Relaxed structures: VCrCo6

In VCrCo6, every Cr atom was replaced by Mn, Fe or Nb. Each began in the structure of VCrCo6, and the atoms and the lattice relaxed within its symmetry.

VCrCo6 (P-6m2), relaxed in rVV10 (our DFT code):
{"group": "P-6m2", "cell": {"a": 5.0, "c": 4.003}, "sites": [["Co", "3j", 0.5005, 0.0011, 0], ["Co", "3k", 0.3405, 0.1702, 0.5], ["Cr", "1d", "1/3", "2/3", 0.5], ["V", "1a", 0, 0, 0]]}

VCrCo6 (P-6m2), relaxed in r2SCAN (our DFT code):
{"group": "P-6m2", "cell": {"a": 4.921, "c": 3.938}, "sites": [["Co", "3j", 0.5006, 0.0013, 0], ["Co", "3k", 0.3414, 0.1707, 0.5], ["Cr", "1d", "1/3", "2/3", 0.5], ["V", "1a", 0, 0, 0]]}

VMnCo6 (P-6m2), relaxed in PBEsol (Quantum ESPRESSO):
{"group": "P-6m2", "cell": {"a": 4.893, "c": 3.915}, "sites": [["Co", "3j", 0.0029, 0.5015, 0], ["Co", "3k", 0.3415, 0.1708, 0.5], ["Mn", "1d", "1/3", "2/3", 0.5], ["V", "1a", 0, 0, 0]]}

VMnCo6 (P-6m2), relaxed in rVV10 (our DFT code):
{"group": "P-6m2", "cell": {"a": 4.988, "c": 3.994}, "sites": [["Co", "3j", 0.0031, 0.5016, 0], ["Co", "3k", 0.3412, 0.1706, 0.5], ["Mn", "1d", "1/3", "2/3", 0.5], ["V", "1a", 0, 0, 0]]}

VMnCo6 (P-6m2), relaxed in r2SCAN (our DFT code):
{"group": "P-6m2", "cell": {"a": 4.905, "c": 3.93}, "sites": [["Co", "3j", 0.0036, 0.5018, 0], ["Co", "3k", 0.3424, 0.1712, 0.5], ["Mn", "1d", "1/3", "2/3", 0.5], ["V", "1a", 0, 0, 0]]}

VFeCo6 (P-6m2), spin-polarized, relaxed in rVV10 (our DFT code) (doubtful):
{"group": "P-6m2", "cell": {"a": 5.035, "c": 4.063}, "sites": [["Co", "3j", 0.0008, 0.5004, 0], ["Co", "3k", 0.338, 0.169, 0.5], ["Fe", "1d", "1/3", "2/3", 0.5], ["V", "1a", 0, 0, 0]]}

VFeCo6 (P-6m2), spin-polarized, relaxed in r2SCAN (our DFT code) (doubtful):
{"group": "P-6m2", "cell": {"a": 4.993, "c": 4.088}, "sites": [["Co", "3j", 0.5007, 0.0014, 0], ["Co", "3k", 0.3399, 0.17, 0.5], ["Fe", "1d", "1/3", "2/3", 0.5], ["V", "1a", 0, 0, 0]]}

VNbCo6 (P-6m2), relaxed in rVV10 (our DFT code):
{"group": "P-6m2", "cell": {"a": 5.117, "c": 4.108}, "sites": [["Co", "3j", 0.5088, 0.0175, 0], ["Co", "3k", 0.3396, 0.1698, 0.5], ["Nb", "1d", "1/3", "2/3", 0.5], ["V", "1a", 0, 0, 0]]}

VNbCo6 (P-6m2), held on the lattice of VCrCo6, relaxed in PBEsol (Quantum ESPRESSO):
{"group": "P-6m2", "cell": {"a": 4.906, "c": 3.925}, "sites": [["Co", "3j", 0.5083, 0.0166, 0], ["Co", "3k", 0.3393, 0.1697, 0.5], ["Nb", "1d", "1/3", "2/3", 0.5], ["V", "1a", 0, 0, 0]]}

VNbCo6 (P-6m2), held on the lattice of VCrCo6, relaxed in rVV10 (our DFT code):
{"group": "P-6m2", "cell": {"a": 5.0, "c": 4.003}, "sites": [["Co", "3j", 0.5083, 0.0167, 0], ["Co", "3k", 0.339, 0.1695, 0.5], ["Nb", "1d", "1/3", "2/3", 0.5], ["V", "1a", 0, 0, 0]]}

VNbCo6 (P-6m2), held on the lattice of VCrCo6, relaxed in r2SCAN (our DFT code):
{"group": "P-6m2", "cell": {"a": 4.921, "c": 3.938}, "sites": [["Co", "3j", 0.5087, 0.0174, 0], ["Co", "3k", 0.3395, 0.1698, 0.5], ["Nb", "1d", "1/3", "2/3", 0.5], ["V", "1a", 0, 0, 0]]}
